Relaxed structures from a DFT study of an O vacancy near the interface of HfO2/SiO2 on Si(110)

They can include metastable forms and reference structures, such as a clean host or a free molecule. Learned potentials proposed many of the starting structures, and made any amorphous part.

A reaction's end (H4Hf34O129Si122), relaxed in r2SCAN:
289
Lattice="10.8885 0 0 0 11.549 0 -0.6497 0.8591 35.8661" pbc="T T T"
Si 2.39 5.858 0.164
Si 2.534 9.872 0.245
Si 6.748 3.967 0.335
Si 8.009 6.006 0.261
Si 1.171 7.916 0.312
Si 6.699 7.981 0.251
Si 7.894 10.041 0.335
Si 6.487 0.381 0.519
Si 2.576 2.143 0.459
Si 8.09 2.055 0.509
Si 1.093 3.946 0.526
Si 1.221 0.234 0.555
Si 3.914 5.971 2.077
Si 5.292 7.918 2.176
Si 3.873 9.811 2.223
Si 5.344 4.078 2.265
Si 9.323 5.987 2.263
Si 10.713 7.923 2.277
Si 9.318 9.86 2.266
Si 5.169 0.215 2.397
Si 10.754 0.179 2.45
Si 9.422 2.107 2.413
Si 3.92 2.19 2.369
Si 10.682 4.063 2.435
Si 2.579 5.997 4.112
Si 6.626 0.196 4.242
Si 6.647 4.083 4.223
Si 7.995 6.007 4.203
Si 1.175 7.903 4.207
Si 6.603 7.904 4.155
Si 2.554 9.806 4.202
Si 7.981 9.819 4.209
Si 1.232 0.198 4.31
Si 7.972 2.129 4.257
Si 2.531 2.17 4.264
Si 1.192 4.1 4.298
Si 5.274 4.076 6.136
Si 3.901 5.993 6.096
Si 9.343 6.003 6.138
Si 5.266 7.907 6.092
Si 3.919 9.828 6.135
Si 9.344 9.826 6.147
Si 5.267 0.212 6.152
Si 10.709 0.207 6.173
Si 3.921 2.15 6.157
Si 9.351 2.142 6.181
Si 10.706 4.082 6.211
Si 10.726 7.909 6.151
Si 7.974 6.003 8.048
Si 6.594 7.909 8.025
Si 1.209 0.21 8.053
Si 6.616 0.22 8.075
Si 2.559 2.147 8.077
Si 7.989 2.144 8.115
Si 1.194 4.064 8.13
Si 6.624 4.068 8.068
Si 2.56 5.981 8.069
Si 1.212 7.922 8.066
Si 2.569 9.84 8.081
Si 7.963 9.828 8.072
Si 9.406 6.016 9.911
Si 5.222 7.905 9.941
Si 10.696 11.745 9.914
Si 9.391 2.136 10.031
Si 3.873 2.157 10.031
Si 5.29 4.051 10.012
Si 3.894 5.951 10.037
Si -0.149 7.941 9.979
Si 9.337 9.839 9.991
Si 5.247 11.774 9.989
Si -0.176 4.089 10.058
Si 3.889 9.849 10.057
Si 6.693 7.883 11.745
Si 6.838 4.051 11.814
Si 8.091 6.018 11.811
Si 1.106 11.751 11.824
Si 2.346 2.19 11.863
Si 1.234 7.896 11.889
Si 7.989 9.845 11.94
Si 6.631 11.796 11.876
Si 8.078 2.082 11.992
Si 2.535 5.967 12.006
Si 2.522 9.864 12.027
Si 1.013 4.095 12.109
Si 5.359 4.113 13.541
Si 5.125 0.468 13.646
Si 3.804 2.369 13.612
Si 5.42 8.004 13.66
Si 4.069 6.029 13.821
Si 9.283 6.036 13.824
Si -0.086 7.843 13.794
Si 9.444 9.718 13.829
Si 4.14 9.915 13.794
Si -0.203 11.741 13.752
Si 9.171 1.936 14.133
Si 10.438 4.022 14.117
H 5.856 0.808 14.87
H 8.296 6.224 14.924
O 6.478 8.319 14.881
O 1.041 11.839 14.858
O 3.256 2.821 15.135
O 5.622 3.959 15.21
O 0.838 7.971 15.181
O 3.516 5.509 15.321
O 8.805 9.411 15.338
O 8.207 1.505 15.434
O 4.011 9.596 15.424
O 0.333 4.283 15.571
Si 4.098 4.051 15.86
Si 7.293 9.243 15.92
O 6.802 10.79 16.064
Si 1.235 11.213 16.328
Si 0.991 8.887 16.512
Si 7.549 0.583 16.628
O 2.785 11.331 16.831
Si 3.531 9.891 16.922
Si -0.017 4.42 17.132
O 2.458 8.687 17.227
O 7.167 8.501 17.332
O 0.421 0.524 17.411
O 4.045 3.917 17.449
O 9.517 5.291 17.386
O 6.459 1.397 17.535
O -0.118 8.448 17.603
O 8.688 11.625 17.665
O -0.311 2.966 17.764
O 1.172 5.153 17.954
O 4.583 9.946 18.152
Si 0.487 1.753 18.439
O 7.114 5.872 18.594
Si 8.705 5.743 18.688
O 1.945 2.18 19.019
Si 6.486 1.782 19.12
O 9.041 7.338 19.07
Si 10.493 8.11 19.141
Hf 6.873 7.913 19.16
O 7.32 3.129 19.337
Hf 3.632 3.707 19.359
Si 1.289 5.586 19.538
Hf 9.089 11.161 19.523
O 4.798 7.899 19.66
Si 4.24 9.472 19.686
O -0.22 1.126 19.794
O 4.985 2.06 19.765
O 2.864 5.604 19.848
O 0.652 7.065 19.771
O 7.693 9.604 19.896
O 7.215 0.589 19.996
O 10.355 9.475 20.006
O 9.007 4.987 20.088
O 2.733 9.795 20.125
O 0.578 4.444 20.424
O 5.035 4.762 20.471
Hf 7.013 4.531 20.708
O 5.199 10.089 20.831
O 6.721 6.693 20.988
Hf 1.607 1.453 21.102
O 2.978 2.964 21.147
Hf 4.497 6.621 21.401
Hf 6.902 10.732 21.647
O 9.007 11.276 21.563
O 3.184 12.028 21.815
Hf 10.114 4.652 21.911
Hf 4.586 2.109 21.987
O 3.098 7.95 22.008
O 0.733 11.193 22.001
O 6.39 3.061 22.055
O 9.563 7.409 22.056
Hf 2.502 9.988 22.14
Hf 9.995 9.409 22.227
O 8.091 5.003 22.522
O 7.821 9.174 22.611
O 5.666 12.022 22.633
O 9.448 2.861 22.668
O 1.012 2.177 22.843
O 3.42 5.561 22.791
Hf 7.751 7.097 22.797
O 0.954 8.764 22.936
O 0.541 5.535 22.98
O 5.623 7.392 23.083
Hf 10.139 0.871 23.231
Hf 1.799 6.969 23.45
O 3.758 2.888 23.731
Hf 7.588 2.909 23.74
O 3.793 10.009 23.761
O 8.243 0.973 23.911
O 9.805 10.479 23.893
O 5.992 4.684 24.437
Hf 4.026 4.828 24.535
Hf 4.901 8.483 24.607
O 6.305 10.13 24.594
Hf 4.975 11.677 24.575
O 8.357 6.723 24.743
O 6.051 1.881 24.79
Hf 1.909 2.294 24.751
O 3.352 7.117 24.825
O 0.19 1.14 25.014
O 3.134 0.765 25.259
O 2.084 4.278 25.273
O 0.697 6.806 25.355
Hf 8.293 10.54 25.398
O 7.971 3.518 25.639
Hf 7.166 5.445 26.005
O 5.879 7.08 25.989
O 9.737 9.221 26.011
Hf 9.81 7.34 26.116
O 8.875 12.024 26.496
O 3.898 5.414 26.647
O 4.53 9.236 26.587
O 5.285 11.806 26.633
Hf 6.457 2.343 26.733
Hf 1.753 5.676 26.807
O 1.603 2.046 26.888
O 7.376 9.809 27.048
Hf -0.102 12.063 27.051
O 4.406 2.564 27.175
O 8.588 6.142 27.328
Hf 3.263 0.792 27.41
O 6.238 4.277 27.392
O 1.745 10.835 27.377
Hf 4.471 7.338 27.451
O 0.146 4.66 27.565
O 2.46 7.551 27.602
Hf 5.746 10.2 27.914
O -0.106 7.4 27.98
Hf 1.126 9.039 28.259
Hf 4.404 4.176 28.412
O -0.425 1.749 28.491
O 6.803 1.668 28.528
O 2.464 4.553 28.475
O -0.501 10.445 28.47
Hf 1.042 3.04 28.702
O 5.364 8.499 28.935
Hf 9.776 5.669 28.974
O 4.91 6.055 29.021
O 4.305 11.433 29.012
O 2.638 1.826 29.261
O 8.021 11.296 29.622
O 8.256 4.62 29.725
Si 9.483 10.627 29.813
Si 7.304 1.163 29.965
O 0.197 4.337 30.131
O 1.729 8.971 30.075
O 4.686 3.287 30.304
O 9.153 9.157 30.293
Hf 4.107 1.133 30.589
O 8.344 2.187 30.63
O 9.752 6.741 30.643
Hf 5.353 7.209 30.632
O 6.033 0.907 30.923
O -0.508 11.457 30.866
Si 8.171 3.739 31.07
O 7.22 7.5 31.055
Si 8.777 7.89 31.195
O 3.987 8.396 31.367
Si 2.392 8.478 31.487
O 0.417 2.296 31.621
Si 0.051 3.884 31.7
Si 5.186 4.038 31.705
O 4.813 5.584 31.703
O 6.784 3.897 31.878
O 1.797 7.024 31.885
Si -0.242 0.881 32.112
O 9.389 4.078 32.11
O 3.276 11.763 32.111
O 1.102 4.644 32.663
O 9.005 8.352 32.731
O 1.99 9.489 32.673
O 4.415 3.09 32.802
O 9.268 1.112 32.921
Si 2.265 11.014 33.129
O 0.837 11.762 33.096
Si 1.286 6.189 33.161
O -0.182 6.627 33.647
Si 9.581 7.689 34.066
Si 4.342 3.057 34.432
Si 8.954 1.16 34.496
O 2.27 6.41 34.456
O 2.738 10.949 34.693
O 8.129 2.499 34.91
O 2.798 3.07 34.913
O 5.103 4.41 34.934
O 8.415 6.899 34.863
H 5.143 8.817 34.928
O 8.179 11.336 34.9
O 5.023 1.69 34.995
O -0.635 8.842 34.985
O -0.514 1.277 35.221
H -0.504 4.63 35.255

A reaction's end (H6Hf34O129Si122), relaxed in HSE06:
291
Lattice="10.8885 0 0 0 11.549 0 -0.6497 0.8591 35.8661" pbc="T T T"
Si 2.39 5.859 0.191
Si 8.013 6.005 0.298
Si 1.168 7.914 0.334
Si 6.705 7.98 0.273
Si 2.541 9.865 0.259
Si 7.895 10.044 0.349
Si 6.758 3.967 0.368
Si 6.493 0.387 0.536
Si 2.582 2.143 0.479
Si 8.102 2.052 0.529
Si 1.231 0.229 0.573
Si 1.101 3.946 0.553
Si 3.916 5.97 2.095
Si 5.294 7.915 2.191
Si 3.878 9.807 2.235
Si 5.343 4.075 2.285
Si 9.328 5.989 2.288
Si 10.711 7.927 2.294
Si 9.32 9.864 2.278
Si 5.17 0.214 2.41
Si 9.43 2.105 2.432
Si 3.921 2.187 2.389
Si 10.761 0.178 2.464
Si 10.684 4.064 2.455
Si 2.578 5.998 4.122
Si 6.627 0.195 4.248
Si 6.648 4.082 4.235
Si 7.993 6.007 4.216
Si 1.177 7.903 4.217
Si 6.604 7.904 4.165
Si 2.556 9.805 4.209
Si 7.98 9.819 4.215
Si 1.235 0.196 4.32
Si 7.971 2.128 4.265
Si 2.529 2.169 4.276
Si 1.194 4.1 4.312
Si 5.271 4.076 6.139
Si 3.899 5.992 6.1
Si 9.342 6.003 6.142
Si 5.264 7.905 6.096
Si 3.92 9.827 6.137
Si 9.342 9.825 6.147
Si 5.264 0.212 6.151
Si 10.704 0.206 6.173
Si 3.92 2.149 6.162
Si 9.349 2.142 6.184
Si 10.702 4.081 6.216
Si 10.722 7.908 6.153
Si 1.207 0.21 8.044
Si 7.969 6.002 8.044
Si 6.591 7.908 8.025
Si 6.613 0.22 8.068
Si 2.553 2.147 8.073
Si 7.984 2.144 8.111
Si 1.189 4.063 8.129
Si 6.62 4.067 8.065
Si 2.554 5.98 8.065
Si 1.209 7.921 8.062
Si 2.563 9.839 8.073
Si 7.959 9.827 8.065
Si 9.405 6.014 9.897
Si 5.211 7.904 9.932
Si 10.692 11.745 9.896
Si 9.386 2.134 10.021
Si 3.865 2.159 10.024
Si 5.281 4.051 10.001
Si 3.885 5.951 10.03
Si -0.153 7.94 9.97
Si 3.881 9.848 10.044
Si 9.334 9.839 9.977
Si 5.232 11.775 9.968
Si -0.181 4.086 10.052
Si 6.684 7.884 11.73
Si 6.833 4.051 11.789
Si 8.079 6.02 11.783
Si 1.105 11.751 11.799
Si 6.61 11.794 11.848
Si 2.346 2.191 11.858
Si 1.227 7.894 11.879
Si 7.967 9.85 11.905
Si 8.06 2.076 11.969
Si 2.528 5.965 11.996
Si 2.513 9.861 12.005
Si 1.009 4.093 12.098
Si 5.359 4.111 13.519
Si 5.116 0.449 13.627
Si 3.813 2.366 13.604
Si 5.416 8.002 13.647
Si -0.221 11.741 13.709
Si 4.072 6.023 13.8
Si 9.267 6.038 13.79
Si -0.119 7.857 13.764
Si 9.413 9.726 13.787
Si 4.122 9.9 13.773
Si 9.157 1.935 14.1
Si 10.414 4.023 14.084
H 5.878 0.758 14.837
O 1.03 11.834 14.801
H 8.278 6.218 14.888
O 6.454 8.331 14.878
O 3.278 2.825 15.125
O 5.633 3.969 15.184
O 0.765 8.028 15.168
O 3.529 5.508 15.3
O 8.781 9.418 15.295
O 8.21 1.501 15.408
O 3.971 9.559 15.398
O 0.274 4.286 15.552
Si 4.117 4.057 15.844
Si 7.284 9.249 15.909
O 6.812 10.798 16.076
Si 1.222 11.272 16.292
Si 0.913 8.948 16.49
Si 7.571 0.59 16.617
O 2.781 11.328 16.769
Si 3.484 9.869 16.887
Si -0.093 4.465 17.102
O 2.372 8.713 17.2
O 0.474 0.683 17.331
O 9.452 5.349 17.346
O 7.164 8.507 17.321
O 4.071 3.929 17.431
O 6.483 1.405 17.522
O -0.197 8.526 17.585
O 8.724 11.647 17.644
O 10.452 3.037 17.767
O 1.095 5.198 17.914
O 4.506 9.901 18.142
Si 0.442 1.866 18.407
O 7.09 5.895 18.597
Si 8.678 5.755 18.682
O 1.862 2.406 18.975
Si 6.487 1.792 19.103
O 9.03 7.345 19.076
Si 10.472 8.137 19.119
H 2.449 11.979 19.123
Hf 6.879 7.924 19.152
O 7.297 3.147 19.324
Hf 3.624 3.735 19.336
Si 1.264 5.619 19.491
Hf 9.093 11.179 19.509
H 2.332 11.332 19.495
O -0.205 1.15 19.746
O 4.984 2.053 19.742
O 0.664 7.114 19.711
O 4.811 7.859 19.659
Si 4.237 9.412 19.683
O 2.841 5.599 19.781
O 7.705 9.627 19.867
O 7.227 0.605 19.976
O 10.345 9.487 20.003
O 8.981 4.99 20.071
O 2.741 9.644 20.187
O 0.545 4.532 20.425
O 5.017 4.776 20.497
Hf 6.998 4.534 20.705
O 5.22 10.076 20.775
O 6.727 6.704 20.996
Hf 1.618 1.432 21.057
O 2.989 2.924 21.111
Hf 4.524 6.626 21.439
O 9.011 11.284 21.549
Hf 6.913 10.727 21.611
O 3.181 12.003 21.831
Hf 10.105 4.7 21.917
Hf 4.593 2.084 21.965
O 0.732 11.161 21.97
O 6.393 3.051 22.051
O 9.582 7.394 22.074
O 3.136 7.939 22.089
Hf 10.01 9.411 22.223
Hf 2.504 9.968 22.18
O 8.076 5.01 22.511
O 7.83 9.17 22.576
O 5.674 11.999 22.621
O 9.468 2.896 22.686
O 1.026 2.124 22.815
O 3.431 5.548 22.8
Hf 7.763 7.095 22.802
O 0.551 5.525 23.005
O 0.961 8.749 22.954
O 5.647 7.369 23.107
Hf 10.143 0.875 23.224
Hf 1.81 6.95 23.476
O 3.769 2.871 23.708
Hf 7.594 2.909 23.739
O 3.801 9.998 23.79
O 8.256 0.99 23.895
O 9.802 10.483 23.88
O 6.003 4.663 24.453
Hf 4.038 4.805 24.534
Hf 4.907 8.467 24.623
O 6.309 10.111 24.603
Hf 4.983 11.666 24.572
Hf 1.918 2.276 24.728
O 8.364 6.695 24.748
O 6.067 1.859 24.804
O 3.366 7.081 24.852
O 0.207 1.134 25.004
O 3.144 0.766 25.254
O 2.111 4.256 25.269
O 0.714 6.787 25.376
Hf 8.298 10.521 25.407
O 7.973 3.503 25.645
Hf 7.173 5.426 26.016
O 5.891 7.065 26.003
O 9.709 9.184 25.988
Hf 9.82 7.31 26.123
O 8.912 12.002 26.478
O 4.528 9.205 26.587
O 5.262 11.78 26.628
Hf 6.471 2.325 26.741
O 3.921 5.385 26.659
Hf 1.782 5.652 26.808
O 1.615 2.036 26.883
Hf -0.079 12.059 27.047
O 7.373 9.835 27.068
O 4.434 2.542 27.21
O 8.606 6.118 27.329
Hf 3.266 0.787 27.407
O 6.259 4.251 27.411
O 1.752 10.82 27.372
Hf 4.475 7.315 27.457
O 0.168 4.668 27.581
O 2.461 7.52 27.614
Hf 5.728 10.19 27.911
O -0.119 7.416 27.993
Hf 1.137 9.027 28.275
Hf 4.426 4.167 28.427
O 6.845 1.593 28.508
O -0.407 1.75 28.478
O 2.484 4.533 28.476
O -0.472 10.449 28.491
Hf 1.055 3.035 28.703
O 5.346 8.49 28.934
Hf 9.788 5.667 28.988
O 4.927 6.048 29.029
O 4.3 11.419 29.009
O 2.645 1.814 29.264
O 8.272 4.612 29.733
O 8.071 11.275 29.686
Si 9.543 10.64 29.853
Si 7.327 1.136 29.967
O 0.209 4.329 30.141
O 1.761 8.952 30.081
O 4.691 3.276 30.329
O 9.271 9.173 30.372
Hf 4.115 1.12 30.586
O 8.342 2.183 30.631
Hf 5.372 7.216 30.633
O 9.738 6.734 30.654
O 6.04 0.888 30.901
O -0.445 11.493 30.88
O 7.234 7.571 31.02
Si 8.182 3.731 31.073
Si 8.796 7.902 31.215
O 4.002 8.38 31.388
Si 2.411 8.481 31.502
O 0.441 2.313 31.664
Si 0.061 3.894 31.713
Si 5.203 4.037 31.721
O 4.853 5.585 31.701
O 6.799 3.889 31.881
O 1.798 7.043 31.924
Si -0.21 0.897 32.145
O 9.398 4.073 32.111
O 3.302 11.777 32.133
O 1.103 4.664 32.673
O 2.012 9.512 32.666
O 4.434 3.116 32.834
O 8.981 8.314 32.769
O 9.293 1.106 32.945
Si 2.292 11.025 33.146
O 0.87 11.78 33.125
Si 1.288 6.199 33.191
O -0.178 6.624 33.686
Si 9.577 7.675 34.1
Si 8.962 1.153 34.516
Si 4.356 3.074 34.46
O 2.269 6.415 34.485
O 2.75 10.932 34.711
O 8.146 2.494 34.937
O 2.814 3.082 34.944
O 8.421 6.887 34.906
H 5.158 8.811 34.946
O 8.171 11.338 34.911
O 5.034 1.706 35.017
O 5.115 4.421 34.968
O 10.252 8.832 35.009
O -0.513 1.253 35.25
H -0.493 4.63 35.282

A reaction's end (H6Hf34O129Si122), relaxed in HSE06:
291
Lattice="10.8885 0 0 0 11.549 0 -0.6497 0.8591 35.8661" pbc="T T T"
Si 2.377 5.824 0.198
Si 8.004 5.965 0.287
Si 1.159 7.88 0.344
Si 6.685 7.932 0.276
Si 2.534 9.83 0.261
Si 7.874 9.999 0.341
Si 6.746 3.926 0.367
Si 6.472 0.343 0.526
Si 8.082 2.007 0.532
Si 2.567 2.099 0.467
Si 1.089 3.905 0.546
Si 1.215 0.185 0.579
Si 3.899 5.917 2.101
Si 5.277 7.86 2.197
Si 3.863 9.753 2.238
Si 5.324 4.021 2.282
Si 9.316 5.934 2.279
Si 10.695 7.876 2.298
Si 9.299 9.81 2.273
Si 5.152 0.161 2.403
Si 3.9 2.132 2.384
Si 9.413 2.051 2.432
Si 10.742 0.123 2.467
Si 10.67 4.008 2.451
Si 2.557 5.933 4.125
Si 6.606 0.132 4.244
Si 6.627 4.016 4.232
Si 7.975 5.94 4.207
Si 1.156 7.839 4.221
Si 6.586 7.838 4.172
Si 2.535 9.74 4.208
Si 7.96 9.755 4.213
Si 1.213 0.13 4.325
Si 2.507 2.103 4.275
Si 7.951 2.064 4.262
Si 1.173 4.034 4.315
Si 5.244 3.998 6.133
Si 3.878 5.917 6.101
Si 9.319 5.924 6.136
Si 5.244 7.83 6.105
Si 9.318 9.747 6.148
Si 3.898 9.751 6.135
Si 5.24 11.686 6.146
Si 3.892 2.072 6.165
Si 9.326 2.066 6.182
Si 10.682 4.004 6.222
Si 10.699 7.83 6.155
Si 10.677 11.678 6.175
Si 7.938 5.912 8.033
Si 6.565 7.822 8.041
Si 1.174 11.668 8.049
Si 2.522 2.053 8.082
Si 7.954 2.06 8.104
Si 1.167 3.982 8.142
Si 6.588 3.978 8.059
Si 2.536 5.893 8.066
Si 1.187 7.83 8.063
Si 7.934 9.74 8.069
Si 2.535 9.753 8.066
Si 6.586 11.68 8.064
Si 9.356 5.924 9.893
Si 10.654 11.655 9.898
Si 3.833 2.04 10.034
Si 9.368 2.053 10.002
Si 5.234 3.933 9.986
Si 3.865 5.852 10.032
Si 5.182 7.813 9.954
Si 10.703 7.836 9.964
Si 3.841 9.746 10.039
Si 9.311 9.734 9.981
Si 5.221 11.662 9.977
Si 10.682 4.005 10.069
Si 7.96 5.901 11.732
Si 6.783 3.91 11.761
Si 6.601 7.806 11.802
Si 1.059 11.662 11.805
Si 6.659 11.669 11.826
Si 2.325 2.091 11.884
Si 1.167 7.766 11.889
Si 7.998 9.7 11.946
Si 8.073 1.969 11.956
Si 2.509 5.866 11.994
Si 2.431 9.76 11.973
Si 0.99 3.999 12.122
Si 5.133 0.368 13.547
Si 5.347 4.051 13.518
Si 3.825 2.285 13.608
Si 9.11 5.802 13.726
Si 5.283 7.992 13.721
Si 3.992 9.915 13.738
Si -0.21 11.544 13.749
Si 4.037 5.943 13.816
Si -0.203 7.505 13.761
Si 9.451 9.503 13.862
Si 9.184 1.798 14.083
Si 10.386 3.882 14.111
H 5.843 0.527 14.815
H 8.144 6.035 14.837
O 1.073 11.595 14.813
O 6.257 8.393 14.983
O 3.321 2.692 15.154
O 5.639 3.903 15.178
O 0.653 7.144 15.17
O 3.491 5.383 15.295
O 8.699 9.261 15.313
O 8.179 1.499 15.377
O 3.715 9.957 15.366
H 0.902 9.46 15.49
O 0.153 4.165 15.618
Si 4.126 3.958 15.854
Si 7.212 9.247 15.957
O 6.864 10.819 16.155
Si 1.035 8.24 16.288
Si 0.924 11.461 16.417
Si 7.585 0.644 16.639
H -0.288 10.732 16.762
O 2.544 8.228 16.896
Si 3.263 9.701 16.869
O 0.789 1.41 16.958
Si -0.172 4.527 17.145
O 2.178 10.842 17.22
O 9.363 5.409 17.309
O 4.097 3.874 17.443
O 7.098 8.521 17.373
O 6.498 1.468 17.536
O 0.019 8.326 17.539
O 8.784 11.806 17.653
O 1.018 5.344 17.888
O 4.382 9.817 18.028
O 10.432 3.237 18.075
Si 0.567 2.046 18.396
Si 8.669 5.845 18.68
O 7.079 5.983 18.666
O 9.065 7.429 19.037
Si 6.543 1.876 19.113
O 1.981 2.455 19.075
Si -0.336 8.143 19.089
Hf 6.889 8.021 19.222
O 7.314 3.257 19.314
Hf 3.694 3.781 19.368
Si 1.273 5.644 19.487
Hf 9.192 11.237 19.477
O -0.004 1.058 19.586
Si 4.236 9.512 19.627
O 2.855 5.618 19.716
O 4.808 7.95 19.719
O 5.052 2.108 19.791
O 0.677 7.127 19.812
O 7.81 9.711 19.84
O 10.431 9.533 19.909
O 7.331 0.714 19.971
O 9.015 5.098 20.075
O 2.777 9.831 20.182
O 0.589 4.538 20.432
O 5.049 4.872 20.538
O 5.329 10.226 20.572
Hf 7.03 4.63 20.715
O 6.753 6.796 21.031
Hf 1.678 1.509 21.081
O 3.06 3.006 21.17
Hf 4.554 6.715 21.469
Hf 6.966 10.832 21.542
O 9.088 11.364 21.513
O 3.225 0.522 21.81
Hf 10.136 4.759 21.904
Hf 4.651 2.146 21.994
O 0.76 11.245 21.986
O 6.441 3.12 22.056
O 9.597 7.493 22.084
O 3.14 8.022 22.07
Hf 10.036 9.487 22.194
Hf 2.518 10.044 22.174
O 8.115 5.094 22.521
O 7.825 9.261 22.529
O 5.709 12.027 22.618
O 9.507 2.956 22.672
O 1.064 2.193 22.83
O 3.435 5.632 22.813
Hf 7.79 7.188 22.817
O 0.976 8.828 22.948
O 0.563 5.608 22.995
O 5.661 7.448 23.127
Hf 10.177 0.932 23.233
Hf 1.822 7.028 23.473
O 3.799 2.933 23.742
Hf 7.636 2.974 23.739
O 3.839 10.065 23.775
O 8.289 1.062 23.879
O 9.799 10.526 23.863
O 6.013 4.737 24.454
Hf 4.046 4.87 24.541
Hf 4.918 8.532 24.647
O 6.34 10.151 24.646
Hf 5.033 11.711 24.583
Hf 1.958 2.323 24.746
O 6.097 1.916 24.79
O 8.37 6.79 24.766
O 3.371 7.162 24.858
O 0.245 1.166 25.008
O 3.189 0.805 25.265
O 2.12 4.305 25.281
O 0.723 6.833 25.379
Hf 8.33 10.548 25.428
O 7.989 3.568 25.647
Hf 7.182 5.488 26.017
O 5.896 7.122 26.02
O 9.781 9.252 26.009
Hf 9.84 7.369 26.134
O 8.934 12.044 26.474
O 4.544 9.267 26.615
O 5.319 11.835 26.644
Hf 6.484 2.381 26.738
O 3.924 5.442 26.664
Hf 1.785 5.698 26.819
O 1.643 2.068 26.89
O 7.413 9.845 27.087
Hf -0.052 12.087 27.05
O 4.447 2.586 27.21
O 8.623 6.164 27.331
Hf 3.297 0.821 27.415
O 6.261 4.31 27.402
O 1.77 10.859 27.386
Hf 4.485 7.368 27.475
O 0.179 4.695 27.587
O 2.474 7.568 27.621
Hf 5.768 10.228 27.93
O -0.094 7.438 27.997
Hf 1.146 9.064 28.281
Hf 4.436 4.209 28.429
O 6.873 1.685 28.516
O -0.384 1.776 28.48
O 2.495 4.57 28.481
O -0.466 10.475 28.498
Hf 1.072 3.066 28.706
Hf 9.794 5.691 28.988
O 4.926 6.089 29.04
O 5.37 8.531 28.955
O 4.328 11.458 29.017
O 2.661 1.843 29.273
O 8.276 4.645 29.742
O 8.07 11.325 29.659
Si 9.532 10.666 29.848
Si 7.34 1.189 29.966
O 0.212 4.345 30.146
O 1.757 8.969 30.089
O 4.7 3.31 30.326
O 9.219 9.206 30.364
Hf 4.125 1.152 30.602
O 8.361 2.216 30.65
O 9.751 6.773 30.642
Hf 5.371 7.239 30.652
O 6.053 0.932 30.899
O -0.452 11.502 30.885
O 7.235 7.568 31.046
Si 8.187 3.766 31.084
Si 8.794 7.923 31.217
O 3.997 8.401 31.398
Si 2.404 8.495 31.51
O 0.424 2.325 31.67
Si 0.061 3.908 31.717
Si 5.204 4.057 31.727
O 4.847 5.604 31.717
O 6.801 3.917 31.89
O 1.797 7.056 31.934
O 9.402 4.11 32.122
O 3.311 11.786 32.14
Si -0.216 0.904 32.15
O 1.116 4.667 32.671
O 2 9.528 32.669
O 4.434 3.107 32.821
O 9 8.327 32.769
O 9.283 1.092 32.949
O 0.877 11.802 33.126
Si 1.29 6.201 33.195
Si 2.293 11.037 33.151
O -0.182 6.613 33.688
Si 9.57 7.661 34.1
Si 4.346 3.041 34.45
Si 8.942 1.112 34.519
O 2.267 6.404 34.493
O 2.744 10.924 34.717
O 8.131 2.455 34.942
O 2.804 3.04 34.933
O 8.401 6.868 34.885
O 8.141 11.297 34.897
O 5.025 1.671 35.001
O 5.103 4.386 34.965
H 5.135 8.758 34.95
O 10.238 8.807 35.026
O -0.54 1.19 35.264
H -0.507 4.597 35.275
